Relaxed surfaces of Sr3SeO6 (R-3)

Miller indices refer to the conventional cell with roughly a = 6.0 Å, c = 14.0 Å. A slab's termination, or an adsorbate's site, needn't be the most stable one. Unless it was free, the lattice is the bulk crystal's, which may come from another functional.

A (11-20) slab (24 O, 4 Se and 12 Sr atoms), relaxed in r2SCAN with the first 16 atoms held:
40
Lattice="5.7259 0 0 -0.3321 8.2074 0 0 0 27.2543" pbc="T T F"
O 2.533 6.445 11.743
Se 2.863 0 12.155
Sr 5.562 1.992 12.155
Sr 2.697 4.104 12.155
Sr -0.168 6.215 12.155
O 2.86 1.762 12.566
O 4.004 7.97 13.178
O 1.481 7.871 13.59
O 0.884 4.44 13.665
O 4.086 4.341 14.076
O 5.562 2.342 14.688
Sr 0 0 15.1
Sr 2.861 2.112 15.1
Se -0.166 4.104 15.1
Sr 2.533 6.096 15.1
O -0.168 5.866 15.511
O 2.428 0.046 8.144
O 4.278 4.235 8.35
Sr 0.245 0.053 8.886
Sr 2.966 2.007 9.193
Sr 2.749 6.328 9.249
O 5.61 2.383 9.321
Se 5.539 4.149 9.472
O -0.099 5.94 9.542
O 1.546 4.122 9.753
O 3.991 0.314 10.755
O 4.821 4.064 11.031
O 1.397 0.243 11.129
O 1.3 3.861 16.126
O 3.601 0.04 16.223
O 4.432 3.789 16.5
O 0.818 8.189 17.501
O 2.464 6.371 17.712
Se 2.551 8.162 17.783
O 2.812 1.721 17.934
Sr 5.342 5.983 18.005
Sr 5.457 2.097 18.061
Sr 2.452 4.05 18.368
O 3.813 8.076 18.904
O 0.269 4.058 19.11

A (10-14) slab (24 O, 4 Se and 12 Sr atoms), relaxed in r2SCAN with the first 16 atoms held:
40
Lattice="5.8896 0 0 0 8.2142 0 0 0 27.5777" pbc="T T F"
Sr 0 5.757 12.275
O 3.356 6.106 12.29
O 2.533 1.413 12.427
Sr 0 1.763 12.442
Sr 2.945 3.76 12.359
Se 2.945 7.867 12.359
O 4.38 8.16 13.421
O 1.023 3.941 13.757
O 1.922 7.57 13.821
O 4.455 3.351 14.157
Sr 2.945 1.534 15.136
O 0.412 1.884 15.15
Se 0 3.644 15.219
Sr 0 7.751 15.219
O 5.478 5.405 15.288
Sr 2.945 5.754 15.303
O 3.666 8.049 8.11
O 2.208 7.951 8.246
Sr 5.872 7.928 9.057
Se 0.059 3.78 9.591
Sr 2.833 1.598 9.664
O 5.588 5.639 9.704
Sr 3.052 6.166 9.672
O 0.389 1.937 9.783
O 1.668 4.068 10.254
O 4.886 3.617 10.985
O 4.038 8.151 10.952
O 1.535 7.582 11.276
O 1.41 3.929 16.301
O 4.796 3.36 16.626
O 3.948 7.894 16.593
O 1.277 7.443 17.324
O 2.556 1.36 17.795
Sr 0.112 1.699 17.913
Sr 5.783 5.345 17.906
O 3.246 5.872 17.874
Se 2.886 7.731 17.987
Sr 2.962 3.583 18.52
O 0.736 3.56 19.331
O 5.168 3.462 19.467

A (01-12) slab (18 O, 3 Se and 9 Sr atoms), relaxed in r2SCAN with the first 10 atoms held:
30
Lattice="5.7259 0 0 0 5.8896 0 0 0 26.2854" pbc="T T F"
O 4.245 4.38 11.804
O 1.722 3.968 11.902
Sr 0.332 0 12.14
Se 3.195 2.945 12.14
O 4.668 1.922 12.377
O 2.145 1.51 12.476
O 3.197 3.356 13.902
Sr 0.496 2.945 14.132
Sr 3.197 0 14.252
O 0.496 5.478 14.482
O 1.359 0.892 7.328
Sr 3.043 2.824 7.791
O 4.729 1.199 8.192
Se 0.3 0 8.298
O 4.781 4.639 8.376
O 1.497 4.541 8.471
O 0.644 0.504 9.903
Sr 3.137 5.834 10.014
Sr 0.12 2.971 10.118
O 3.207 2.548 10.326
O 4.714 0.939 16.047
O 1.478 1.426 16.022
Sr 3.318 2.919 16.287
Se 0.484 5.805 16.266
O 1.996 4.862 16.446
O 5.208 4.327 16.48
Sr 3.531 0.085 18.134
O 0.43 0.208 18.057
Sr 0.347 2.684 18.154
O 3.714 2.411 18.575

A (10-14) slab (24 O, 4 Se and 12 Sr atoms), relaxed in r2SCAN with the first 16 atoms held:
40
Lattice="5.8896 0 0 0 8.2142 0 0 0 26.7778" pbc="T T F"
Sr 0 5.757 11.875
O 3.356 6.106 11.89
O 2.533 1.413 12.027
Sr 0 1.763 12.042
Sr 2.945 3.76 11.959
Se 2.945 7.867 11.959
O 4.38 8.16 13.021
O 1.023 3.941 13.357
O 1.922 7.57 13.421
O 4.455 3.351 13.757
Sr 2.945 1.534 14.736
O 0.412 1.884 14.75
Se 0 3.644 14.819
Sr 0 7.751 14.819
O 5.478 5.405 14.888
Sr 2.945 5.754 14.903
O 2.389 7.956 8.002
O 4.603 3.612 8.13
Sr 0.207 7.912 8.711
Sr 2.951 1.69 9.082
Sr 3.077 6.099 9.186
O 0.3 2.038 9.27
Se 5.815 3.777 9.286
O 5.669 5.567 9.255
O 1.636 4.023 9.721
O 4.052 8.154 10.527
O 5.011 3.675 10.797
O 1.509 7.571 10.897
O 1.436 3.94 15.881
O 3.823 7.836 15.98
O 4.783 3.357 16.251
O 1.309 7.488 17.057
O 2.645 1.259 17.508
O 3.166 5.944 17.523
Se 3.019 7.734 17.492
Sr 5.758 5.412 17.592
Sr 5.883 1.606 17.695
Sr 2.738 3.599 18.067
O 4.231 7.899 18.648
O 0.556 3.555 18.775

A (11-20) slab (24 O, 4 Se and 12 Sr atoms), relaxed in r2SCAN with the first 16 atoms held:
40
Lattice="5.7259 0 0 -0.3321 8.2074 0 0 0 28.0777" pbc="T T F"
O 5.562 2.342 12.155
Sr 0 0 12.566
Sr 2.861 2.112 12.566
Se -0.166 4.104 12.566
Sr 2.533 6.096 12.566
O -0.168 5.866 12.978
O 1.307 3.866 13.59
O 4.51 3.768 14.001
O 3.913 0.336 14.076
O 1.39 0.238 14.488
O 2.533 6.445 15.1
Se 2.863 0 15.511
Sr 5.562 1.992 15.511
Sr 2.697 4.104 15.511
Sr -0.168 6.215 15.511
O 2.86 1.762 15.923
O 0.433 4.236 8.217
O 4.705 4.209 8.313
Sr 2.555 4.154 9.213
Se 2.97 0.022 9.812
Sr 5.45 2.4 9.756
Sr 5.363 5.994 9.787
O 2.766 6.389 9.883
O 2.928 1.932 9.986
O 4.683 0.075 10.249
O 0.929 4.413 11.164
O 1.769 8.161 11.335
O 4.129 4.337 11.502
O 3.961 7.974 16.575
O 0.595 4.15 16.743
O 1.436 7.898 16.913
O 3.739 4.028 17.829
O 5.495 2.172 18.092
O 5.325 5.922 18.194
Sr 2.973 1.703 18.321
Se 5.453 4.082 18.266
Sr 2.728 6.317 18.291
Sr -0.19 8.157 18.865
O 3.385 8.102 19.764
O 1.932 8.075 19.861

A (01-15) slab (60 O, 10 Se and 30 Sr atoms), relaxed in r2SCAN with the first 38 atoms held:
100
Lattice="10.1074 0 0 -3.4318 11.2681 0 0 0 27.551" pbc="T T F"
O 8.252 4.522 11.756
O 6.536 10.156 11.756
Sr 3.151 4.038 11.864
Sr 1.435 9.672 11.864
O 8.652 1.057 12.095
O 6.936 6.691 12.095
O 3.747 1.572 12.181
O 2.031 7.206 12.181
Sr -0.188 3.021 12.56
Sr -1.904 8.655 12.56
O 5.984 4.47 12.94
O 4.268 10.104 12.94
O 1.079 4.985 13.025
O -0.637 10.619 13.025
Sr 6.58 2.004 13.257
Sr 4.864 7.638 13.257
O 1.479 1.52 13.365
O -0.237 7.154 13.365
Se 3.15 0.959 13.776
Se 1.434 6.593 13.776
O 4.82 0.399 14.186
O 3.104 6.033 14.186
Sr 8.11 5.548 14.294
Sr 6.394 11.183 14.294
O 3.505 2.567 14.526
O 1.789 8.201 14.526
O 8.707 3.082 14.611
O 6.991 8.716 14.611
Sr 4.772 4.532 14.991
Sr 3.056 10.166 14.991
O 2.552 0.347 15.37
O 0.836 5.981 15.37
O 7.754 0.862 15.456
O 6.039 6.496 15.456
Sr 1.433 3.515 15.687
Sr -0.283 9.149 15.687
O 6.439 3.03 15.795
O 4.723 8.664 15.795
Sr 2.452 0.644 7.308
O 0.409 9.844 7.426
O 6.444 1.374 8.19
O 4.799 7.242 8.246
O 0.774 1.894 8.445
O 3.053 2.866 8.405
Sr 5.137 4.987 8.513
O -1.817 9.96 8.542
Sr 3.361 10.359 8.5
O 0.056 4.272 8.677
Se 1.481 3.423 9.039
Se -0.16 9.476 8.995
Sr 8.284 2.362 9.288
O 1.417 8.8 9.437
Sr 6.529 8.217 9.511
O 2.299 4.916 9.564
O 7.197 5.714 9.751
O 5.421 11.244 9.751
Sr 3.155 7.167 9.923
O 0.094 10.93 9.867
Sr 4.949 1.622 9.962
O -0.886 8.36 10.162
O 6.189 3.511 10.561
O 1.314 2.905 10.663
Sr -0.208 6.008 10.696
O 4.412 9.096 10.652
Sr 1.355 0.453 10.813
O 6.561 0.042 10.977
O 4.882 5.675 10.954
Se 6.578 5.103 11.327
Se 4.818 10.708 11.345
Se 8.157 2.478 16.206
Se 6.396 8.084 16.224
O -0.262 1.877 16.574
O -2.015 7.511 16.597
Sr 4.945 1.466 16.739
O 8.563 4.09 16.899
Sr 3.076 7.179 16.855
O 1.553 10.282 16.888
O 6.786 9.676 16.99
O 3.754 4.828 17.39
Sr 1.351 0.297 17.589
Sr -0.287 6.02 17.628
O 2.772 2.256 17.684
O 7.553 1.943 17.8
O 5.778 7.473 17.8
Sr 6.446 4.969 18.04
O 0.569 8.27 17.987
O 1.451 4.386 18.114
Sr 4.691 10.825 18.264
Se 1.387 9.764 18.512
Se 3.028 3.71 18.555
O 2.812 8.915 18.873
O 4.685 3.225 19.007
Sr -2.269 8.199 19.038
O 5.525 0.024 19.106
Sr -0.494 2.827 19.05
O -0.185 10.321 19.145
O 8.176 5.944 19.305
O -0.144 0.545 19.361
O 2.461 3.346 20.126
Sr 3.846 1.274 20.242

A (11-26) slab (36 O, 6 Se and 18 Sr atoms), relaxed in r2SCAN with the first 24 atoms held:
60
Lattice="8.2142 0 0 3.9913 9.2859 0 0 0 26.1272" pbc="T T F"
O 4.042 5.265 11.08
Sr 6.449 1.065 11.17
Sr 2.229 1.013 11.329
O 8.627 6.1 11.418
O 8.036 8.561 11.795
O 2.578 3.428 12.095
Se 4.339 3.841 12.156
Sr 8.446 3.841 12.156
O 6.099 4.254 12.218
O 4.632 8.406 12.518
O 8.264 1.582 12.894
Sr 6.449 6.668 12.984
Sr 10.443 6.617 13.143
O 4.635 2.417 13.233
O 4.045 4.878 13.609
O 10.792 9.031 13.909
Se 0.347 0.158 13.971
Sr 4.454 0.158 13.971
O 2.108 0.571 14.032
O 8.855 4.723 14.332
O 8.264 7.185 14.709
Sr 2.457 2.985 14.799
Sr 6.451 2.934 14.957
O 4.635 8.02 15.047
Sr 10.11 8.321 8.042
O 4.067 4.583 8.058
O 6.436 1.398 8.288
O 3.933 6.042 8.335
Sr 4.158 2.117 8.449
Se 8.348 1.942 8.629
O 8.611 6.525 8.886
O 1.882 2.359 9.072
O 8.122 9.025 9.312
Sr 6.078 4.87 9.509
O 0.235 0.509 9.602
Sr 2.115 4.807 9.568
O 7.798 3.099 9.812
Sr 4.298 7.522 10.276
Se 8.306 7.541 10.338
O 6.578 7.14 10.365
O 10.149 7.895 10.45
O 4.645 2.794 10.703
O 8.255 1.205 15.424
O 6.743 5.39 15.677
Se 8.585 5.744 15.789
O 10.313 6.144 15.762
Sr 4.38 5.763 15.851
O 5.102 0.9 16.315
O 4.451 3.49 16.526
Sr 10.813 8.414 16.618
Sr 6.562 8.478 16.559
O 8.769 4.26 16.815
O 2.804 1.64 17.055
O 8.28 6.76 17.241
Se 4.552 2.056 17.498
Sr 8.742 1.881 17.678
O 6.464 2.601 17.839
O 4.744 7.243 17.793
Sr 6.782 4.963 18.085
O 4.61 8.701 18.069
